Relaxed structures from a DFT study of the reaction O-H* + GaEt3 → O-GaEt2* + C2H6 (first ligand exchange) on hydroxylated α-Al2O3(0001), with 15.3 bridging OH per nm²

They can include metastable forms and reference structures, such as a clean host or a free molecule. Learned potentials proposed many of the starting structures, and made any amorphous part.

A slab (Al49H21O84), relaxed in r2SCAN+rVV10 with the first 35 atoms held:
154
Lattice="12.5758 0 0 -6.2879 10.891 0 0 0 27.5" pbc="T T F"
Al 0.001 0 6
Al 8.085 1.556 6
Al 3.594 3.112 6
Al -0.897 4.668 6
Al 7.187 6.224 6
Al 2.696 7.78 6
Al -1.796 9.335 6
O 11.002 0.59 6.137
O 1.299 1.069 6.137
O 3.871 1.453 6.137
O 6.511 2.146 6.137
O 9.383 2.625 6.137
O -0.621 3.009 6.137
O 2.019 3.702 6.137
O 4.892 4.181 6.137
O 7.464 4.565 6.137
O -2.472 5.258 6.137
O 0.401 5.737 6.137
O 2.972 6.121 6.137
O 5.612 6.814 6.137
O -4.091 7.293 6.137
O -1.519 7.677 6.137
O 1.121 8.369 6.137
O 3.994 8.848 6.137
O 6.565 9.233 6.137
O -3.37 9.925 6.137
O -0.498 10.404 6.137
O 2.074 10.788 6.137
Al 5.39 1.038 7.002
Al 0.899 2.594 7.002
Al 8.984 4.149 7.002
Al 4.492 5.705 7.002
Al 0.001 7.261 7.002
Al -4.49 8.817 7.002
Al 3.594 10.373 7.002
Al 2.695 0.519 7.281
Al 10.78 2.075 7.281
Al 6.289 3.631 7.281
Al 1.797 5.187 7.281
Al -2.694 6.743 7.281
Al 5.39 8.298 7.281
Al 0.899 9.854 7.281
O 4.275 0.065 8.281
O 6.789 0.559 8.278
O 9.598 0.933 8.279
O -0.216 1.621 8.281
O 2.297 2.115 8.278
O 5.106 2.489 8.279
O 7.868 3.177 8.281
O 10.382 3.671 8.278
O 0.615 4.045 8.279
O 3.377 4.733 8.28
O 5.89 5.227 8.278
O 8.699 5.6 8.279
O -1.114 6.289 8.28
O 1.399 6.783 8.278
O 4.208 7.156 8.279
O 6.97 7.845 8.28
O -3.092 8.338 8.278
O -0.283 8.712 8.279
O 2.479 9.401 8.281
O 4.992 9.894 8.278
O -4.775 10.268 8.279
Al 8.086 1.554 9.151
Al 3.594 3.11 9.151
Al -0.897 4.666 9.15
Al 7.187 6.222 9.151
Al 2.696 7.778 9.151
Al -1.795 9.334 9.151
Al -6.287 10.89 9.151
Al 5.387 1.038 9.611
Al 0.896 2.594 9.611
Al 8.98 4.15 9.611
Al 4.489 5.706 9.611
Al -0.002 7.262 9.611
Al -4.494 8.817 9.611
Al 3.591 10.373 9.611
O 8.36 0.121 10.463
O 11.186 0.478 10.468
O 1.112 0.964 10.466
O 3.868 1.677 10.463
O 6.694 2.034 10.467
O 9.196 2.52 10.466
O -0.623 3.233 10.463
O 2.203 3.59 10.468
O 4.705 4.076 10.466
O 7.461 4.788 10.463
O -2.289 5.146 10.467
O 0.214 5.632 10.466
O 2.97 6.344 10.463
O 5.796 6.701 10.468
O 8.298 7.188 10.466
O -1.521 7.9 10.463
O 1.305 8.257 10.468
O 3.807 8.744 10.466
O 6.563 9.456 10.463
O -3.187 9.813 10.468
O -0.685 10.299 10.466
Al 2.696 0.517 11.386
Al 10.78 2.074 11.386
Al 6.289 3.629 11.386
Al 1.798 5.185 11.386
Al -2.694 6.741 11.386
Al 5.391 8.297 11.386
Al 0.9 9.853 11.386
Al 12.554 0.021 11.722
Al 8.062 1.576 11.722
Al 3.571 3.132 11.722
Al -0.92 4.688 11.721
Al 7.164 6.244 11.722
Al 2.673 7.8 11.722
Al -1.819 9.355 11.722
O 6.938 0.443 12.609
H 4.821 0.6 12.649
O 9.604 1.099 12.567
O -0.423 1.542 12.628
O 2.446 1.999 12.609
H 0.33 2.156 12.65
O 5.113 2.655 12.567
O 7.661 3.098 12.628
O -2.044 3.555 12.61
H 8.414 3.713 12.649
O 0.621 4.212 12.568
O 3.171 4.653 12.629
O 6.039 5.111 12.609
H 3.924 5.268 12.649
O 8.706 5.767 12.567
O -1.321 6.209 12.628
O 1.549 6.666 12.611
H -0.569 6.824 12.648
O 4.215 7.323 12.567
O 6.763 7.765 12.628
O -2.943 8.222 12.61
H 7.516 8.38 12.649
O -0.277 8.878 12.567
O 2.272 9.321 12.628
O 5.142 9.778 12.61
H 3.025 9.936 12.649
O -4.769 10.434 12.567
O -2.22 10.876 12.628
H 7.334 0.158 13.436
H 2.84 1.715 13.437
H -1.646 3.268 13.435
H 6.435 4.824 13.436
H 1.951 6.376 13.433
H -2.547 7.937 13.436
H 5.538 9.493 13.436
H 9.771 1.358 13.473
H 5.282 2.911 13.472
H 0.785 4.478 13.472
H 8.874 6.024 13.473
H 4.383 7.581 13.473
H -0.107 9.133 13.473
H -4.6 10.691 13.473

A slab (Al49C4GaH30O84), relaxed in r2SCAN+rVV10 with the first 35 atoms held:
168
Lattice="12.5758 0 0 -6.2879 10.891 0 0 0 27.5" pbc="T T F"
Al 0.001 0 6
Al 8.085 1.556 6
Al 3.594 3.112 6
Al -0.897 4.668 6
Al 7.187 6.224 6
Al 2.696 7.78 6
Al -1.796 9.335 6
O 11.002 0.59 6.137
O 1.299 1.069 6.137
O 3.871 1.453 6.137
O 6.511 2.146 6.137
O 9.383 2.625 6.137
O -0.621 3.009 6.137
O 2.019 3.702 6.137
O 4.892 4.181 6.137
O 7.464 4.565 6.137
O -2.472 5.258 6.137
O 0.401 5.737 6.137
O 2.972 6.121 6.137
O 5.612 6.814 6.137
O -4.091 7.293 6.137
O -1.519 7.677 6.137
O 1.121 8.369 6.137
O 3.994 8.848 6.137
O 6.565 9.233 6.137
O -3.37 9.925 6.137
O -0.498 10.404 6.137
O 2.074 10.789 6.137
Al 5.391 1.038 7.002
Al 0.899 2.594 7.002
Al 8.984 4.149 7.002
Al 4.492 5.705 7.002
Al 0.001 7.261 7.002
Al -4.491 8.817 7.002
Al 3.594 10.373 7.002
Al 2.695 0.518 7.28
Al 10.779 2.074 7.281
Al 6.29 3.63 7.279
Al 1.796 5.191 7.281
Al -2.694 6.743 7.28
Al 5.389 8.298 7.281
Al 0.9 9.853 7.282
O 4.272 0.068 8.283
O 6.787 0.559 8.279
O 9.598 0.933 8.279
O -0.217 1.624 8.286
O 2.295 2.116 8.282
O 5.104 2.486 8.277
O 7.871 3.174 8.281
O 10.388 3.666 8.281
O 0.612 4.042 8.281
O 3.374 4.733 8.277
O 5.893 5.225 8.273
O 8.703 5.597 8.277
O -1.113 6.29 8.281
O 1.399 6.784 8.281
O 4.211 7.157 8.276
O 6.972 7.843 8.279
O -3.094 8.34 8.276
O -0.285 8.715 8.276
O 2.48 9.402 8.28
O 4.992 9.894 8.277
O -4.777 10.27 8.28
Al 3.594 3.116 9.138
Al -0.897 4.67 9.15
Al 7.191 6.219 9.148
Al 6.284 10.889 9.149
Al 8.086 1.55 9.153
Al 2.7 7.785 9.168
Al -1.795 9.332 9.152
Al 5.385 1.038 9.612
Al 0.896 2.595 9.61
Al 8.984 4.142 9.611
Al 4.497 5.71 9.602
Al 0.002 7.266 9.615
Al -4.497 8.814 9.609
Al 3.586 10.367 9.616
O 4.714 4.068 10.44
O 2.983 6.359 10.44
O 8.357 0.123 10.465
O 11.182 0.474 10.471
O 1.102 0.963 10.473
O 3.851 1.682 10.469
O 6.692 2.033 10.467
O 9.202 2.517 10.472
O -0.601 3.223 10.503
O 2.181 3.602 10.483
O 7.467 4.784 10.46
O -2.281 5.131 10.459
O 0.22 5.617 10.468
O 5.804 6.694 10.46
O 8.302 7.184 10.46
O -1.525 7.906 10.453
O 1.304 8.265 10.463
O 3.802 8.745 10.474
O 6.556 9.447 10.461
O -3.194 9.814 10.465
O -0.694 10.304 10.47
Al 2.678 0.515 11.372
Al 10.782 2.064 11.402
Al 6.294 3.626 11.384
Al 1.83 5.26 11.371
Al -2.69 6.738 11.371
Al 5.378 8.276 11.389
Al 0.898 9.853 11.39
Al 8.062 1.572 11.726
Al 3.586 3.141 11.689
Al -0.904 4.677 11.719
Al 7.172 6.236 11.719
Al -1.828 9.37 11.728
Al 6.242 10.865 11.718
Al 2.647 7.785 11.779
O 3.196 4.658 12.546
O 4.226 7.306 12.55
O 4.036 0.017 12.619
O 6.926 0.449 12.602
O 9.604 1.103 12.575
O 2.372 2.077 12.62
O 5.098 2.651 12.567
O 7.66 3.095 12.626
O -2.014 3.55 12.62
O 6.045 5.103 12.603
H 3.914 5.308 12.616
O 8.717 5.762 12.562
O -1.307 6.223 12.56
O 1.572 6.646 12.613
H -0.576 6.866 12.558
O 6.769 7.755 12.622
O -2.945 8.225 12.608
H 7.528 8.361 12.639
O -0.286 8.888 12.557
O 2.261 9.329 12.64
O 5.125 9.749 12.609
O -4.771 10.449 12.555
H 4.794 0.627 12.652
O -0.439 1.482 12.658
H 0.411 1.937 12.679
H 8.406 3.717 12.652
H 3.019 9.935 12.66
O 0.623 4.356 12.785
H 1.079 3.508 12.91
H 7.285 0.165 13.446
H 6.429 4.824 13.437
H -2.56 7.942 13.442
H 9.761 1.348 13.486
H 2.749 1.784 13.456
H 5.245 2.938 13.469
H -1.643 3.293 13.468
H 8.877 6.022 13.47
H 4.391 7.466 13.479
H -0.079 9.047 13.478
H 5.486 9.466 13.452
H -4.571 10.592 13.478
Ga 1.226 5.783 14.218
H 4.431 5.676 14.695
H -1.838 5.157 14.837
H -0.744 7.4 14.793
H 2.745 3.871 15.005
C -0.254 6.565 15.298
C 2.536 4.869 15.401
C 3.85 5.622 15.619
C -1.295 5.523 15.712
H 3.679 6.649 15.961
H -0.83 4.658 16.197
H 0.225 6.976 16.196
H 2.033 4.733 16.366
H 4.486 5.145 16.372
H -2.033 5.918 16.419

A slab (Al49C4GaH30O84), relaxed in r2SCAN+rVV10 with the first 35 atoms held:
168
Lattice="12.5758 0 0 -6.2879 10.891 0 0 0 27.5" pbc="T T F"
Al 0.001 0 6
Al 8.085 1.556 6
Al 3.594 3.112 6
Al -0.897 4.668 6
Al 7.187 6.224 6
Al 2.696 7.78 6
Al -1.796 9.335 6
O 11.002 0.59 6.137
O 1.299 1.069 6.137
O 3.871 1.453 6.137
O 6.511 2.146 6.137
O 9.383 2.625 6.137
O -0.621 3.009 6.137
O 2.019 3.702 6.137
O 4.892 4.181 6.137
O 7.464 4.565 6.137
O -2.472 5.258 6.137
O 0.401 5.737 6.137
O 2.972 6.121 6.137
O 5.612 6.814 6.137
O -4.091 7.293 6.137
O -1.519 7.677 6.137
O 1.121 8.369 6.137
O 3.994 8.848 6.137
O 6.565 9.233 6.137
O -3.37 9.925 6.137
O -0.498 10.404 6.137
O 2.074 10.789 6.137
Al 5.391 1.038 7.002
Al 0.899 2.594 7.002
Al 8.984 4.149 7.002
Al 4.492 5.705 7.002
Al 0.001 7.261 7.002
Al -4.491 8.817 7.002
Al 3.594 10.373 7.002
Al 2.696 0.518 7.28
Al 10.779 2.074 7.281
Al 6.29 3.63 7.278
Al 1.797 5.19 7.281
Al -2.693 6.743 7.281
Al 5.389 8.298 7.28
Al 0.9 9.853 7.282
O 4.272 0.068 8.284
O 6.787 0.559 8.279
O 9.598 0.933 8.279
O -0.217 1.624 8.286
O 2.295 2.116 8.282
O 5.104 2.486 8.277
O 7.871 3.174 8.281
O 10.388 3.665 8.282
O 0.612 4.042 8.282
O 3.374 4.732 8.276
O 5.893 5.225 8.272
O 8.703 5.597 8.276
O -1.113 6.29 8.282
O 1.399 6.784 8.281
O 4.211 7.158 8.275
O 6.972 7.844 8.279
O -3.094 8.34 8.276
O -0.285 8.715 8.276
O 2.48 9.402 8.28
O 4.992 9.895 8.277
O -4.777 10.27 8.28
Al 3.595 3.116 9.138
Al 7.192 6.219 9.148
Al 6.284 10.889 9.149
Al 8.086 1.55 9.153
Al -0.898 4.671 9.151
Al 2.701 7.785 9.167
Al -1.795 9.332 9.152
Al 5.385 1.037 9.612
Al 0.896 2.595 9.61
Al 8.984 4.142 9.611
Al 4.498 5.71 9.601
Al 0.003 7.267 9.615
Al -4.497 8.814 9.608
Al 3.586 10.367 9.616
O 4.714 4.068 10.44
O 2.985 6.359 10.437
O 8.357 0.122 10.466
O 11.181 0.475 10.471
O 1.101 0.964 10.473
O 3.851 1.682 10.469
O 6.691 2.033 10.467
O 9.202 2.517 10.473
O -0.6 3.224 10.506
O 2.18 3.603 10.484
O 7.467 4.783 10.459
O -2.281 5.131 10.458
O 0.219 5.617 10.469
O 5.804 6.694 10.46
O 8.302 7.183 10.459
O -1.525 7.905 10.454
O 1.304 8.267 10.462
O 3.803 8.745 10.473
O 6.557 9.448 10.462
O -3.194 9.815 10.465
O -0.694 10.303 10.471
Al 2.678 0.515 11.372
Al 10.781 2.065 11.403
Al 6.293 3.626 11.383
Al 1.831 5.262 11.369
Al -2.691 6.737 11.369
Al 5.38 8.277 11.389
Al 0.896 9.851 11.394
Al 8.061 1.571 11.727
Al 3.584 3.141 11.69
Al -0.904 4.677 11.723
Al 7.171 6.236 11.719
Al -1.828 9.369 11.728
Al 6.243 10.866 11.719
Al 2.651 7.788 11.775
O 3.194 4.657 12.547
O 4.228 7.306 12.549
O 4.035 0.017 12.619
O 6.924 0.448 12.602
O 9.604 1.102 12.575
O 2.372 2.077 12.621
O 5.097 2.652 12.568
O 7.66 3.094 12.625
O -2.017 3.551 12.621
H 8.407 3.716 12.648
O 6.046 5.103 12.602
H 3.911 5.309 12.613
O 8.716 5.76 12.558
O -1.314 6.219 12.565
O 1.577 6.649 12.603
H -0.583 6.863 12.561
O 6.77 7.755 12.622
O -2.951 8.227 12.603
H 7.53 8.36 12.638
O -0.289 8.887 12.56
O 2.261 9.329 12.64
O 5.126 9.75 12.609
O -4.772 10.45 12.555
H 4.795 0.625 12.652
O -0.438 1.484 12.658
H 0.412 1.941 12.673
H 3.018 9.938 12.66
O 0.619 4.367 12.798
H 1.076 3.52 12.928
H 6.432 4.823 13.435
H -2.578 7.952 13.445
H 7.273 0.165 13.45
H 9.759 1.345 13.487
H 2.752 1.783 13.456
H 5.242 2.941 13.469
H -1.645 3.297 13.469
H 8.888 6.009 13.466
H 4.393 7.461 13.479
H -0.09 9.031 13.485
H 5.486 9.467 13.452
H -4.573 10.597 13.478
Ga 1.241 5.81 14.221
H 4.456 5.61 14.654
H -0.905 7.221 14.698
H 2.702 3.873 15.031
C -0.087 6.827 15.301
H 1.169 8.623 15.303
C 2.543 4.888 15.407
C 3.893 5.586 15.59
H 3.773 6.62 15.928
H -0.54 6.159 16.042
C 0.664 7.958 16.015
H 4.523 5.085 16.334
H 2.05 4.791 16.382
H 0.007 8.578 16.635
H 1.444 7.567 16.674

A slab (Al49C4GaH30O84), relaxed in r2SCAN+rVV10 with the first 35 atoms held:
168
Lattice="12.5758 0 0 -6.2879 10.891 0 0 0 27.5" pbc="T T F"
Al 0.001 0 6
Al 8.085 1.556 6
Al 3.594 3.112 6
Al -0.897 4.668 6
Al 7.187 6.224 6
Al 2.696 7.78 6
Al -1.796 9.335 6
O 11.002 0.59 6.137
O 1.299 1.069 6.137
O 3.871 1.453 6.137
O 6.511 2.146 6.137
O 9.383 2.625 6.137
O -0.621 3.009 6.137
O 2.019 3.702 6.137
O 4.892 4.181 6.137
O 7.464 4.565 6.137
O -2.472 5.258 6.137
O 0.401 5.737 6.137
O 2.972 6.121 6.137
O 5.612 6.814 6.137
O -4.091 7.293 6.137
O -1.519 7.677 6.137
O 1.121 8.369 6.137
O 3.994 8.848 6.137
O 6.565 9.233 6.137
O -3.37 9.925 6.137
O -0.498 10.404 6.137
O 2.074 10.789 6.137
Al 5.391 1.038 7.002
Al 0.899 2.594 7.002
Al 8.984 4.149 7.002
Al 4.492 5.705 7.002
Al 0.001 7.261 7.002
Al -4.491 8.817 7.002
Al 3.594 10.373 7.002
Al 2.695 0.518 7.28
Al 10.779 2.074 7.281
Al 6.29 3.63 7.279
Al 1.796 5.191 7.281
Al -2.694 6.743 7.28
Al 5.389 8.298 7.281
Al 0.9 9.853 7.282
O 4.272 0.068 8.283
O 6.787 0.559 8.279
O 9.598 0.933 8.279
O -0.217 1.623 8.286
O 2.295 2.116 8.282
O 5.103 2.486 8.277
O 7.871 3.174 8.281
O 10.388 3.665 8.281
O 0.612 4.042 8.281
O 3.374 4.733 8.277
O 5.893 5.226 8.272
O 8.703 5.598 8.277
O -1.113 6.29 8.281
O 1.399 6.784 8.281
O 4.211 7.157 8.276
O 6.972 7.843 8.279
O -3.094 8.34 8.276
O -0.285 8.715 8.276
O 2.48 9.402 8.281
O 4.992 9.894 8.277
O -4.777 10.27 8.28
Al 3.594 3.116 9.138
Al 7.191 6.218 9.148
Al 6.284 10.889 9.149
Al 8.087 1.551 9.152
Al -0.897 4.67 9.15
Al 2.7 7.785 9.169
Al -1.795 9.332 9.151
Al 5.385 1.038 9.611
Al 0.896 2.595 9.61
Al 8.984 4.142 9.611
Al 4.496 5.71 9.602
Al 0.003 7.266 9.615
Al -4.497 8.814 9.609
Al 3.586 10.366 9.616
O 4.715 4.067 10.439
O 2.982 6.359 10.441
O 8.357 0.123 10.464
O 11.182 0.474 10.471
O 1.101 0.963 10.473
O 3.852 1.681 10.468
O 6.692 2.034 10.466
O 9.203 2.517 10.472
O -0.601 3.223 10.503
O 2.181 3.601 10.482
O 7.467 4.784 10.46
O -2.28 5.131 10.458
O 0.22 5.616 10.468
O 5.804 6.694 10.461
O 8.302 7.184 10.46
O -1.524 7.906 10.454
O 1.303 8.265 10.465
O 3.801 8.745 10.474
O 6.556 9.447 10.462
O -3.194 9.814 10.465
O -0.694 10.305 10.469
Al 2.679 0.515 11.372
Al 10.782 2.064 11.402
Al 6.294 3.627 11.383
Al 1.83 5.259 11.373
Al -2.689 6.738 11.371
Al 5.377 8.276 11.389
Al 0.898 9.853 11.389
Al 8.062 1.573 11.725
Al 3.587 3.14 11.688
Al -0.903 4.676 11.72
Al 7.172 6.237 11.72
Al -1.828 9.369 11.727
Al 6.242 10.865 11.718
Al 2.644 7.782 11.782
O 3.199 4.658 12.543
O 4.036 0.017 12.619
O 6.927 0.449 12.602
O 9.604 1.103 12.574
O 2.373 2.078 12.62
O 5.099 2.651 12.567
O 7.66 3.096 12.625
O -2.014 3.551 12.622
H 8.406 3.719 12.649
O 6.045 5.104 12.602
H 3.916 5.308 12.614
O 8.717 5.761 12.56
O -1.307 6.22 12.561
O 1.57 6.643 12.619
H -0.576 6.863 12.56
O 4.225 7.307 12.551
O 6.769 7.755 12.622
O -2.942 8.224 12.609
H 7.528 8.361 12.64
O -0.286 8.891 12.557
O 2.26 9.329 12.641
O 5.125 9.749 12.61
O -4.771 10.449 12.555
H 4.794 0.627 12.651
O -0.439 1.481 12.659
H 0.411 1.936 12.68
H 3.02 9.934 12.659
O 0.628 4.352 12.781
H 1.085 3.504 12.901
H 7.29 0.165 13.444
H 6.427 4.825 13.437
H -2.553 7.938 13.441
H 9.76 1.348 13.486
H 2.749 1.783 13.455
H 5.244 2.939 13.468
H -1.64 3.296 13.468
H 8.888 6.016 13.467
H 4.388 7.471 13.479
H -0.081 9.067 13.475
H 5.488 9.466 13.451
H -4.569 10.589 13.478
Ga 1.221 5.776 14.226
H 4.435 5.711 14.689
H -0.66 7.459 14.759
H 2.771 3.882 14.946
H -1.111 5.86 15.271
C -0.28 6.573 15.274
C 2.554 4.86 15.384
C 3.863 5.619 15.615
H 3.686 6.63 15.997
H 2.068 4.677 16.348
H 4.511 5.12 16.345
C 0.12 6.925 16.708
H 0.949 7.639 16.734
H 0.449 6.043 17.262
H -0.704 7.37 17.273

A slab (Al49C4GaH30O84), relaxed in r2SCAN+rVV10 with the first 35 atoms held:
168
Lattice="12.5758 0 0 -6.2879 10.891 0 0 0 27.5" pbc="T T F"
Al 0.001 0 6
Al 8.085 1.556 6
Al 3.594 3.112 6
Al -0.897 4.668 6
Al 7.187 6.224 6
Al 2.696 7.78 6
Al -1.796 9.335 6
O 11.002 0.59 6.137
O 1.299 1.069 6.137
O 3.871 1.453 6.137
O 6.511 2.146 6.137
O 9.383 2.625 6.137
O -0.621 3.009 6.137
O 2.019 3.702 6.137
O 4.892 4.181 6.137
O 7.464 4.565 6.137
O -2.472 5.258 6.137
O 0.401 5.737 6.137
O 2.972 6.121 6.137
O 5.612 6.814 6.137
O -4.091 7.293 6.137
O -1.519 7.677 6.137
O 1.121 8.369 6.137
O 3.994 8.848 6.137
O 6.565 9.233 6.137
O -3.37 9.925 6.137
O -0.498 10.404 6.137
O 2.074 10.788 6.137
Al 5.39 1.038 7.002
Al 0.899 2.594 7.002
Al 8.984 4.149 7.002
Al 4.492 5.705 7.002
Al 0.001 7.261 7.002
Al -4.49 8.817 7.002
Al 3.594 10.373 7.002
Al 2.695 0.519 7.282
Al 10.78 2.073 7.28
Al 6.289 3.631 7.28
Al 1.798 5.189 7.282
Al -2.695 6.743 7.279
Al 5.39 8.299 7.281
Al 0.9 9.853 7.281
O 4.275 0.067 8.283
O 6.787 0.559 8.278
O 9.598 0.932 8.278
O -0.213 1.621 8.278
O 2.298 2.12 8.286
O 5.107 2.491 8.284
O 7.868 3.176 8.281
O 10.38 3.67 8.273
O 0.619 4.045 8.282
O 3.378 4.73 8.284
O 5.889 5.222 8.28
O 8.697 5.599 8.278
O -1.117 6.289 8.274
O 1.4 6.784 8.278
O 4.207 7.153 8.28
O 6.972 7.845 8.278
O -3.092 8.339 8.277
O -0.284 8.712 8.279
O 2.476 9.4 8.279
O 4.993 9.894 8.275
O -4.773 10.27 8.279
Al -0.901 4.666 9.139
Al 7.187 6.222 9.149
Al 0.001 0 9.15
Al 8.087 1.552 9.151
Al 3.597 3.112 9.154
Al 2.697 7.781 9.164
Al -1.796 9.333 9.153
Al 5.39 1.033 9.612
Al 0.899 2.597 9.616
Al 8.977 4.147 9.61
Al 4.491 5.708 9.61
Al -0.004 7.267 9.606
Al -4.491 8.816 9.61
Al 3.59 10.368 9.611
O -0.632 3.227 10.446
O 0.201 5.635 10.447
O 8.36 0.118 10.462
O 11.188 0.476 10.463
O 1.117 0.969 10.47
O 3.867 1.675 10.466
O 6.694 2.031 10.467
O 9.194 2.517 10.465
O 2.212 3.604 10.498
O 4.696 4.082 10.494
O 7.461 4.785 10.465
O -2.293 5.142 10.462
O 2.97 6.326 10.464
O 5.806 6.701 10.453
O 8.303 7.186 10.465
O -1.522 7.898 10.461
O 1.305 8.245 10.472
O 3.8 8.74 10.455
O 6.567 9.46 10.458
O -3.184 9.809 10.47
O -0.681 10.295 10.468
Al 2.698 0.506 11.389
Al 10.778 2.067 11.382
Al 6.298 3.624 11.385
Al 1.76 5.221 11.368
Al -2.688 6.737 11.388
Al 5.389 8.305 11.369
Al 0.909 9.842 11.387
Al 12.556 0.021 11.725
Al 8.063 1.569 11.724
Al 3.573 3.105 11.729
Al -0.927 4.673 11.701
Al 7.166 6.25 11.718
Al -1.809 9.346 11.725
Al 2.657 7.762 11.761
O 0.628 4.185 12.517
O 4.254 7.332 12.509
O 6.94 0.435 12.611
H 4.835 0.584 12.646
O 9.605 1.097 12.564
O -0.423 1.544 12.623
O 2.459 1.99 12.627
H 0.321 2.17 12.638
O 5.125 2.643 12.561
O 7.661 3.096 12.627
O -2.046 3.55 12.603
O 6.031 5.115 12.608
H 4.089 5.169 12.64
O 8.704 5.764 12.567
O -1.307 6.192 12.619
O 6.767 7.769 12.62
O -2.932 8.213 12.613
O -0.265 8.864 12.563
O 2.276 9.313 12.627
O 5.137 9.786 12.599
H 3.041 9.912 12.638
O -4.766 10.433 12.568
O -2.213 10.868 12.628
H 8.417 3.707 12.652
O 1.642 6.592 12.679
H -0.544 6.796 12.65
H 7.52 8.383 12.651
O 3.268 4.638 12.753
H 7.337 0.144 13.436
H 2.864 1.686 13.444
H -1.66 3.269 13.436
H 0.662 4.46 13.44
H 6.417 4.832 13.441
H 4.456 7.486 13.43
H -2.537 7.93 13.441
H 5.497 9.49 13.439
H 9.782 1.335 13.473
H 5.315 2.843 13.476
H 8.868 6.025 13.473
H -0.083 9.09 13.474
H -4.606 10.68 13.478
Ga 2.369 5.799 14.203
H 1.294 2.75 14.839
H 4.794 6.465 14.926
H 3.474 8.699 14.918
H 0.001 4.92 15.059
C 1.048 4.848 15.378
C 3.792 6.57 15.358
C 1.417 3.398 15.71
C 3.523 8.022 15.776
H 2.461 3.317 16.028
H 1.096 5.453 16.292
H 3.798 5.937 16.253
H 2.56 8.111 16.286
H 0.803 2.985 16.516
H 4.285 8.404 16.463

A slab (Al49C4GaH30O84), relaxed in r2SCAN+rVV10 with the first 35 atoms held:
168
Lattice="12.5758 0 0 -6.2879 10.891 0 0 0 27.5" pbc="T T F"
Al 0.001 0 6
Al 8.085 1.556 6
Al 3.594 3.112 6
Al -0.897 4.668 6
Al 7.187 6.224 6
Al 2.696 7.78 6
Al -1.796 9.335 6
O 11.002 0.59 6.137
O 1.299 1.069 6.137
O 3.871 1.453 6.137
O 6.511 2.146 6.137
O 9.383 2.625 6.137
O -0.621 3.009 6.137
O 2.019 3.702 6.137
O 4.892 4.181 6.137
O 7.464 4.565 6.137
O -2.472 5.258 6.137
O 0.401 5.737 6.137
O 2.972 6.121 6.137
O 5.612 6.814 6.137
O -4.091 7.293 6.137
O -1.519 7.677 6.137
O 1.121 8.369 6.137
O 3.994 8.848 6.137
O 6.565 9.233 6.137
O -3.37 9.925 6.137
O -0.498 10.404 6.137
O 2.074 10.788 6.137
Al 5.39 1.038 7.002
Al 0.899 2.594 7.002
Al 8.984 4.149 7.002
Al 4.492 5.705 7.002
Al 0.001 7.261 7.002
Al -4.49 8.817 7.002
Al 3.594 10.373 7.002
Al 2.695 0.519 7.282
Al 10.78 2.073 7.28
Al 6.289 3.631 7.281
Al 1.798 5.189 7.282
Al -2.695 6.743 7.279
Al 5.39 8.299 7.282
Al 0.9 9.853 7.281
O 4.275 0.067 8.283
O 6.787 0.559 8.278
O 9.598 0.932 8.278
O -0.213 1.621 8.278
O 2.298 2.12 8.286
O 5.107 2.491 8.285
O 7.868 3.175 8.281
O 10.379 3.67 8.272
O 0.62 4.045 8.281
O 3.379 4.73 8.284
O 5.889 5.222 8.279
O 8.697 5.599 8.277
O -1.117 6.289 8.274
O 1.4 6.784 8.279
O 4.207 7.153 8.28
O 6.972 7.845 8.278
O -3.092 8.339 8.277
O -0.284 8.712 8.28
O 2.476 9.4 8.279
O 4.993 9.894 8.275
O -4.773 10.27 8.279
Al 0.001 0 9.15
Al -0.901 4.665 9.139
Al 7.187 6.223 9.149
Al 8.087 1.551 9.151
Al 3.597 3.113 9.155
Al 2.698 7.781 9.166
Al -1.796 9.333 9.153
Al 5.39 1.033 9.613
Al 0.899 2.598 9.617
Al 8.977 4.147 9.609
Al 4.491 5.707 9.61
Al -0.004 7.266 9.606
Al -4.491 8.816 9.61
Al 3.59 10.368 9.611
O -0.635 3.227 10.442
O 0.201 5.635 10.448
O 8.36 0.118 10.462
O 11.188 0.476 10.463
O 1.117 0.97 10.472
O 3.867 1.675 10.468
O 6.695 2.031 10.467
O 9.194 2.517 10.464
O 2.215 3.604 10.496
O 4.698 4.082 10.493
O 7.461 4.786 10.465
O -2.294 5.143 10.461
O 2.969 6.325 10.465
O 5.807 6.7 10.453
O 8.303 7.187 10.465
O -1.522 7.898 10.461
O 1.304 8.242 10.476
O 3.799 8.74 10.455
O 6.567 9.46 10.458
O -3.184 9.81 10.47
O -0.681 10.295 10.468
Al 2.697 0.507 11.391
Al 10.779 2.067 11.382
Al 6.299 3.624 11.384
Al 1.761 5.22 11.37
Al -2.688 6.738 11.388
Al 5.387 8.305 11.367
Al 0.91 9.842 11.387
Al 12.555 0.02 11.724
Al 8.064 1.569 11.724
Al 3.576 3.105 11.73
Al -0.929 4.674 11.699
Al 7.167 6.251 11.717
Al -1.809 9.347 11.726
Al 2.653 7.756 11.766
O 0.628 4.177 12.497
O 4.255 7.331 12.506
O 6.942 0.435 12.612
H 4.834 0.585 12.646
O 9.606 1.096 12.562
O -0.423 1.543 12.623
O 2.458 1.996 12.634
H 0.323 2.166 12.638
O 5.128 2.641 12.56
O 7.662 3.096 12.627
O -2.046 3.551 12.601
O 6.033 5.115 12.608
H 4.096 5.174 12.631
O 8.705 5.765 12.567
O -1.307 6.192 12.62
O 6.767 7.77 12.619
O -2.931 8.214 12.614
H 7.52 8.383 12.649
O -0.265 8.863 12.563
O 2.276 9.311 12.626
O 5.136 9.785 12.599
H 3.043 9.91 12.634
O -4.766 10.434 12.568
O -2.214 10.87 12.629
H 8.419 3.706 12.651
O 1.647 6.582 12.692
H -0.541 6.793 12.652
O 3.278 4.64 12.752
H 7.339 0.144 13.436
H 2.863 1.686 13.448
H -1.666 3.276 13.439
H 0.678 4.385 13.433
H 6.419 4.832 13.441
H 4.456 7.488 13.426
H -2.535 7.929 13.441
H 5.497 9.486 13.437
H 9.787 1.329 13.472
H 5.322 2.84 13.474
H 8.869 6.024 13.473
H -0.082 9.09 13.474
H -4.607 10.678 13.479
Ga 2.381 5.778 14.217
H 3.432 8.727 14.843
H 4.784 6.506 14.909
H 1.068 3.684 15.102
H 0.04 5.112 15.095
C 1.051 4.757 15.334
C 3.787 6.618 15.352
C 3.512 8.082 15.722
H 3.82 6.021 16.269
H 2.561 8.179 16.253
H 4.287 8.494 16.376
C 1.306 4.937 16.833
H 2.266 4.509 17.129
H 1.326 5.991 17.119
H 0.535 4.451 17.439
